Relaxed structures: I41/amd WB(001) on Fm-3m Cu(100)

5 cells of WB(001) on 8 of Cu(100), with [120] along [001]; the film is strained by +2.2% and +2.2% in the plane and −1.5% along its normal. The learned potential PET-MAD placed the film on the substrate, for up to three pairs of terminations. DFT then relaxed up to 6 Å on each side of the interface, with the rest of the substrate held and the rest of the film rigid, and the same atoms of each slab alone.

The interface (30 B, 56 Cu and 30 W atoms), relaxed in r2SCAN+rVV10:
116
Lattice="5.0479 5.0479 0 -5.0479 5.0479 0 0 0 38.4" pbc="T T F"
Cu 0 2.523 7.5
Cu -2.524 5.047 7.5
Cu 0 5.047 7.5
Cu 2.524 5.047 7.5
Cu -2.524 7.571 7.5
Cu 0 7.571 7.5
Cu 2.524 7.571 7.5
Cu 0 10.095 7.5
Cu 1.261 1.261 9.218
Cu -1.263 3.784 9.218
Cu 1.261 3.784 9.218
Cu 3.785 3.785 9.218
Cu -1.263 6.308 9.218
Cu 1.261 6.308 9.218
Cu 3.785 6.308 9.218
Cu 1.261 8.832 9.218
Cu 0.001 0.001 10.996
Cu -2.523 2.525 10.996
Cu 0.001 2.525 10.996
Cu 2.525 2.525 10.996
Cu -2.523 5.049 10.996
Cu 0.001 5.049 10.996
Cu 2.525 5.049 10.996
Cu 0.001 7.573 10.996
Cu -1.262 1.262 12.75
Cu 1.262 1.262 12.75
Cu -3.786 3.786 12.75
Cu -1.262 3.786 12.75
Cu 1.262 3.786 12.75
Cu 3.786 3.786 12.75
Cu -1.262 6.31 12.75
Cu 1.262 6.31 12.75
Cu -2.523 2.536 14.493
Cu 0.009 2.523 14.492
Cu -2.525 5.047 14.5
Cu 2.515 5.048 14.492
Cu 0 5.05 14.498
Cu -2.525 7.569 14.498
Cu 0.001 7.572 14.5
Cu -0.002 10.083 14.493
Cu -1.246 3.778 16.18
Cu 3.77 3.792 16.18
Cu -3.797 6.294 16.178
Cu 1.272 6.326 16.178
Cu -1.263 6.309 16.349
Cu 3.785 6.309 16.33
Cu -3.786 3.786 16.403
Cu 1.262 3.786 16.397
Cu 0.265 0.304 18.146
Cu -0.311 2.778 18.141
Cu 2.834 4.792 18.141
Cu 2.258 7.265 18.147
Cu -2.041 4.703 18.215
Cu 0.344 5.527 18.21
Cu -2.869 7.09 18.21
Cu -0.484 7.914 18.215
B -1.263 6.309 19.675
B 0.769 2.28 19.843
B -2.282 3.294 19.844
B 1.752 5.29 19.843
B -0.244 9.324 19.844
W 3.785 6.309 20.322
W 2.783 3.296 20.384
W -0.261 4.274 20.384
W -3.296 5.309 20.382
W 0.77 7.308 20.382
W 0.763 2.273 22.148
W -2.276 3.281 22.149
W 1.759 5.297 22.148
W -1.263 6.309 22.119
W -0.249 9.337 22.149
B 2.775 3.282 22.795
B -0.254 4.288 22.795
B -3.281 5.299 22.796
B 3.785 6.309 22.772
B 0.756 7.319 22.796
B 0.252 0.762 23.86
B 1.261 3.785 23.864
B -1.768 4.798 23.857
B 2.27 6.808 23.86
B -0.758 7.819 23.857
W -0.765 2.775 24.529
W 3.287 4.795 24.529
W 0.244 5.806 24.527
W -2.77 6.811 24.527
W 1.261 8.833 24.528
W 0.251 0.756 26.277
W 1.261 3.785 26.277
W -1.768 4.795 26.277
W 2.27 6.814 26.277
W -0.758 7.823 26.277
B -0.759 2.776 26.951
B 3.28 4.795 26.951
B 0.251 5.805 26.951
B -2.778 6.814 26.951
B 1.261 8.834 26.951
B 2.775 3.281 28.042
B -0.254 4.29 28.042
B -3.283 5.3 28.042
B 3.784 6.309 28.042
B 0.755 7.319 28.042
W 0.758 2.272 28.652
W -2.271 3.281 28.652
W 1.768 5.3 28.652
W -1.261 6.31 28.652
W -0.252 9.339 28.652
W 2.772 3.278 30.451
W -0.256 4.287 30.451
W -3.285 5.297 30.451
W 3.782 6.307 30.451
W 0.753 7.316 30.451
B 0.755 2.269 30.921
B -2.274 3.278 30.921
B 1.764 5.297 30.921
B -1.265 6.307 30.921
B -0.255 9.336 30.921

The strained slab of I41/amd WB(001) alone (30 B and 30 W atoms), relaxed in r2SCAN+rVV10:
60
Lattice="5.0479 5.0479 0 -5.0479 5.0479 0 0 0 25.6" pbc="T T F"
B 0.757 2.272 7.311
B -2.272 3.282 7.311
B 1.767 5.301 7.311
B -1.262 6.311 7.311
B -0.253 9.339 7.311
W -1.262 1.263 7.737
W 2.776 3.282 7.737
W -0.253 4.291 7.737
W -3.281 5.301 7.737
W 0.757 7.32 7.737
W 0.757 2.272 9.559
W -2.272 3.282 9.559
W 1.767 5.301 9.559
W -1.262 6.311 9.559
W -0.252 9.339 9.559
B -1.262 1.263 10.169
B 2.776 3.282 10.169
B -0.252 4.291 10.169
B -3.281 5.301 10.169
B 0.757 7.32 10.169
B 0.252 0.758 11.267
B 1.262 3.787 11.267
B -1.767 4.796 11.267
B 2.272 6.815 11.267
B -0.757 7.825 11.267
W -0.757 2.777 11.926
W -3.786 3.786 11.926
W 3.281 4.796 11.926
W 0.252 5.806 11.926
W -2.776 6.815 11.926
W 0.252 0.758 13.673
W 1.262 3.787 13.673
W -1.767 4.796 13.673
W 2.272 6.815 13.673
W -0.757 7.825 13.673
B -0.758 2.778 14.346
B -3.786 3.787 14.346
B 3.281 4.797 14.346
B 0.252 5.806 14.346
B -2.777 6.816 14.346
B -1.263 1.263 15.438
B 2.776 3.282 15.438
B -0.253 4.292 15.438
B -3.282 5.301 15.438
B 0.756 7.321 15.438
W 0.759 2.273 16.048
W -2.27 3.283 16.048
W 1.768 5.302 16.048
W -1.26 6.312 16.048
W -0.251 9.34 16.048
W 2.773 3.28 17.847
W -0.256 4.289 17.847
W -3.284 5.299 17.847
W 3.783 6.308 17.847
W 0.754 7.318 17.847
B 0.756 2.27 18.316
B -2.273 3.28 18.316
B 1.765 5.299 18.316
B -1.264 6.309 18.316
B -0.254 9.337 18.316
